Relaxed structures: P63/mcm Hf5Al3N(10-10) on Fm-3m Au(110)

1 cell of Hf5Al3N(10-10) on 4 of Au(110), with [0001] along [1-10]; the film is strained by +3.3% and +2.4% in the plane and −1.6% along its normal. The learned potential PET-MAD placed the film on the substrate, for up to three pairs of terminations. DFT then relaxed up to 6 Å on each side of the interface, with the rest of the substrate held and the rest of the film rigid, and the same atoms of each slab alone.

The interface (12 Al, 32 Au, 20 Hf and 4 N atoms), relaxed in r2SCAN+rVV10:
68
Lattice="5.8147 0 0 0 8.2232 0 0 0 38.4" pbc="T T F"
Au 1.46 2.052 7.153
Au 4.367 2.052 7.153
Au 1.46 6.164 7.153
Au 4.367 6.164 7.153
Au 0.004 4.108 8.412
Au 2.912 4.108 8.412
Au 0.004 8.22 8.412
Au 2.912 8.22 8.412
Au 1.458 2.054 9.996
Au 4.365 2.054 9.996
Au 1.458 6.166 9.996
Au 4.365 6.166 9.996
Au 0.002 0.001 11.41
Au 2.909 0.001 11.41
Au 0.002 4.112 11.41
Au 2.909 4.112 11.41
Au 1.45 2.072 12.83
Au 4.368 2.078 12.834
Au 1.46 6.149 12.833
Au 4.358 6.155 12.829
Au 0.046 0.039 14.371
Au 2.954 8.193 14.369
Au 2.88 2.697 15.114
Au 0.002 2.804 15.141
Au 2.909 5.429 15.14
Au 5.787 5.537 15.116
Au 4.406 0.929 16.733
Au 1.5 7.308 16.731
Au 1.445 1.726 17.448
Au 4.35 6.51 17.447
Au 3.195 3.92 17.555
Au 0.287 4.317 17.557
Al 4.859 2.404 18.74
Al 1.954 5.833 18.739
Hf 3.09 0.163 19.222
Hf 0.183 8.073 19.212
Hf 1.69 3.213 20.007
Hf 4.598 5.024 20.008
Al 1.607 0.825 21.515
Hf 4.553 2.246 21.498
N 0.225 4.144 21.517
N 3.132 4.094 21.517
Hf 1.651 5.993 21.498
Al 4.532 7.412 21.515
Hf 1.632 3.221 23.078
Hf 4.541 5.017 23.077
Hf 0.186 0.01 23.81
Hf 3.093 0.005 23.793
Al 4.542 2.442 24.307
Al 1.641 5.797 24.309
Al 1.647 1.688 25.592
Al 4.542 6.55 25.587
Hf 0.186 4.119 26.09
Hf 3.094 4.119 26.103
Hf 4.553 0.888 26.801
Hf 1.641 7.349 26.802
Al 4.562 3.257 28.346
Al 1.628 4.975 28.346
N 0.185 0.004 28.357
N 3.092 0.007 28.355
Hf 1.647 1.875 28.397
Hf 4.545 6.357 28.395
Hf 4.547 0.899 29.869
Hf 1.634 7.333 29.871
Hf 0.185 4.128 30.606
Hf 3.092 4.109 30.583
Al 1.631 1.661 31.227
Al 4.532 6.575 31.228

The strained slab of P63/mcm Hf5Al3N(10-10) alone (12 Al, 20 Hf and 4 N atoms), relaxed in r2SCAN+rVV10:
36
Lattice="5.8147 0 0 0 8.2232 0 0 0 25.6" pbc="T T F"
Al 4.536 2.419 6.524
Al 1.639 5.824 6.524
Hf 0.181 0.011 7.137
Hf 3.088 0.01 7.157
Hf 1.635 3.217 7.848
Hf 4.542 5.026 7.848
Al 1.622 0.849 9.394
Hf 4.539 2.258 9.357
N 0.18 4.121 9.354
N 3.087 4.122 9.354
Hf 1.638 5.985 9.357
Al 4.554 7.395 9.394
Hf 1.633 3.231 10.934
Hf 4.543 5.011 10.933
Hf 3.087 0.008 11.646
Hf 0.18 0.012 11.663
Al 4.536 2.445 12.16
Al 1.635 5.8 12.162
Al 1.641 1.69 13.445
Al 4.536 6.553 13.44
Hf 0.18 4.121 13.943
Hf 3.088 4.122 13.956
Hf 4.547 0.891 14.654
Hf 1.635 7.351 14.655
N 0.179 0.007 16.21
N 3.086 0.009 16.208
Hf 1.641 1.878 16.25
Al 4.556 3.259 16.2
Al 1.622 4.977 16.199
Hf 4.539 6.36 16.248
Hf 4.541 0.902 17.722
Hf 1.628 7.336 17.724
Hf 3.086 4.112 18.436
Hf 0.179 4.13 18.459
Al 1.625 1.664 19.08
Al 4.526 6.578 19.081
